Relaxed point defects in AlAs (F-43m)

Each is one defect in a periodic cell, named by the atoms that it adds and removes. Nearby atoms may have rearranged, and its site needn't be the most stable one. Unless it was free, the lattice is the bulk crystal's, which may come from another functional.

One interstitial H atom (Al4As4H, net moment 0.9 μB), relaxed in r2SCAN+rVV10 with the lattice free:
9
Lattice="0.0466 -0.0078 5.6871 -0.0077 -5.6766 0.0077 5.6328 -5.6611 -5.6327" pbc="T T T"
As 4.371 -6.983 -4.187
Al 2.89 -5.6 -2.706
As 4.418 -9.908 -1.352
As 1.556 -7.228 -1.373
H 1.6 -4.958 -1.416
Al 0.215 -5.638 -0.031
Al 3.059 -8.501 0.113
As 1.59 -4.239 1.445
Al 0.126 -2.832 2.804
